Relaxed structures: P6422 TaSi2(0001) on R-3m Sr2NI(0001)

3 cells of TaSi2(0001) on 4 of Sr2NI(0001), with [10-10] along [1-210]; the film is strained by −3.0% and −3.0% in the plane and +1.3% along its normal. The learned potential PET-MAD placed the film on the substrate, for up to three pairs of terminations. DFT then relaxed up to 6 Å on each side of the interface, with the rest of the substrate held and the rest of the film rigid, and the same atoms of each slab alone.

The interface (12 I, 12 N, 36 Si, 24 Sr and 18 Ta atoms), relaxed in r2SCAN+rVV10:
102
Lattice="-8.0054 0 0 4.0027 -6.9329 0 0 0 50.4" pbc="T T F"
I 1.967 -5.795 6.951
I -0.034 -2.328 6.951
Sr 1.942 -3.501 9.31
Sr -0.059 -0.034 9.31
Sr 0.043 -6.909 9.381
Sr -1.958 -3.442 9.381
N -3.986 -4.611 10.65
N -0.02 -4.63 10.694
N -2.022 -1.164 10.694
N -5.987 -1.145 10.65
Sr -2.015 -5.787 11.965
Sr 2.015 -5.77 11.991
Sr -4.016 -2.32 11.965
Sr 0.013 -2.304 11.991
I -2.001 -3.466 14.505
I 2.001 -3.466 14.505
I -4.003 0 14.505
I 0 0 14.505
Sr -4.003 -4.622 17.046
Sr 0 -4.622 17.046
Sr -6.004 -1.155 17.046
Sr -2.001 -1.155 17.046
N -2.001 -5.777 18.36
N 2.001 -5.777 18.36
N -4.003 -2.311 18.36
N 0 -2.311 18.36
Sr -2.001 -3.466 19.675
Sr 2.001 -3.466 19.675
Sr -4.003 0 19.675
Sr 0 0 19.675
I -4.003 -4.622 22.216
I 0 -4.622 22.216
I -6.004 -1.155 22.216
I -2.001 -1.155 22.216
Sr -2.002 -5.776 24.727
Sr 2.003 -5.775 24.726
Sr -4.002 -2.304 24.727
Sr 0.001 -2.3 24.756
N 0.001 -6.928 25.933
N -4.002 -6.903 26.075
N -5.978 -3.471 26.065
N -2.026 -3.47 26.069
Sr 0.002 -4.618 27.319
Sr -2.007 -1.147 27.35
Sr -4 -4.616 27.378
Sr -5.994 -1.146 27.35
I -0.004 -6.861 29.701
I 0.008 -2.351 29.68
Si 2.681 -6.867 32.488
Si -2.679 -6.838 32.456
Si -1.361 -4.595 32.532
Si 1.367 -4.592 32.533
Si -5.323 -2.344 32.458
Si -2.673 -2.316 32.491
Ta 0.002 -6.884 32.617
Ta 0.003 -2.3 32.616
Ta -4 -4.59 32.674
Ta -3.998 -6.904 34.786
Si -1.362 -6.851 34.763
Si -2.623 -4.647 34.788
Ta 0.002 -4.59 34.816
Si -5.377 -4.533 34.787
Si -6.639 -2.328 34.763
Ta -4.002 -2.275 34.786
Si -1.364 -2.226 34.764
Si -2.633 -0.021 34.765
Si -3.29 -5.747 37.008
Si -0.71 -5.747 37.013
Ta 2.002 -5.746 37.004
Si -4.71 -3.432 37.008
Ta -1.998 -3.432 37.004
Si 0.715 -3.432 37.013
Ta -6.002 -1.123 36.999
Si -3.289 -1.124 37.005
Si -0.709 -1.122 37.005
Si -2.634 -6.857 39.221
Ta 0.003 -6.9 39.217
Ta -4 -4.589 39.217
Si -1.364 -4.633 39.218
Si 1.369 -4.546 39.221
Si -5.366 -2.322 39.218
Ta 0.003 -2.278 39.217
Si -2.634 -2.235 39.221
Si -1.364 -0.011 39.218
Ta -4.001 -6.9 41.412
Si -1.36 -6.848 41.409
Si -2.636 -4.638 41.405
Ta 0.002 -4.589 41.412
Si -5.362 -4.537 41.409
Si -6.639 -2.327 41.405
Ta -4.001 -2.278 41.412
Si -1.36 -2.226 41.409
Si -2.636 -0.016 41.405
Ta 2.002 -5.742 43.546
Ta -2 -3.431 43.546
Ta -6.003 -1.12 43.546
Si -3.324 -5.708 43.643
Si 0.678 -3.397 43.643
Si -3.324 -1.086 43.643
Si -0.68 -5.776 43.652
Si -4.683 -3.465 43.652
Si -0.68 -1.154 43.652

The strained slab of P6422 TaSi2(0001) alone (36 Si and 18 Ta atoms), relaxed in r2SCAN+rVV10:
54
Lattice="-8.0054 0 0 4.0027 -6.9329 0 0 0 25.6" pbc="T T F"
Si -2.644 -6.868 7.136
Si 2.652 -6.904 7.136
Si -1.35 -4.593 7.136
Si 1.359 -4.557 7.136
Si -5.353 -2.281 7.136
Si -2.644 -2.246 7.136
Ta 0.004 -6.885 7.376
Ta -3.998 -4.574 7.376
Ta 0.004 -2.263 7.376
Ta -3.998 -6.887 9.453
Si -1.374 -6.835 9.471
Si -2.62 -4.628 9.471
Ta 0.004 -4.576 9.453
Si -5.377 -4.524 9.471
Si -6.623 -2.317 9.471
Ta -3.998 -2.265 9.453
Si -1.374 -2.213 9.471
Si -2.62 -0.006 9.471
Si -3.291 -5.731 11.687
Si -0.703 -5.731 11.686
Ta 2.005 -5.731 11.695
Si -4.706 -3.42 11.686
Ta -1.997 -3.42 11.695
Si 0.711 -3.42 11.687
Ta -6 -1.109 11.695
Si -3.291 -1.109 11.687
Si -0.703 -1.109 11.686
Ta 0.004 -6.887 13.902
Si 2.64 -6.93 13.903
Si -2.633 -6.843 13.905
Ta -3.998 -4.576 13.902
Si -1.362 -4.619 13.903
Si 1.37 -4.532 13.905
Si -5.365 -2.308 13.903
Ta 0.004 -2.265 13.902
Si -2.633 -2.221 13.905
Ta -3.999 -6.886 16.097
Si -1.358 -6.834 16.093
Si -2.635 -4.625 16.089
Ta 0.003 -4.575 16.097
Si -5.361 -4.523 16.093
Si -6.638 -2.314 16.089
Ta -3.999 -2.264 16.097
Si -1.358 -2.213 16.093
Si -2.635 -0.003 16.089
Ta 2.004 -5.728 18.231
Ta -1.999 -3.417 18.231
Ta -6.002 -1.106 18.231
Si -0.679 -5.762 18.336
Si -3.323 -5.694 18.327
Si -4.682 -3.451 18.336
Si 0.68 -3.383 18.327
Si -3.323 -1.072 18.327
Si -0.679 -1.14 18.336
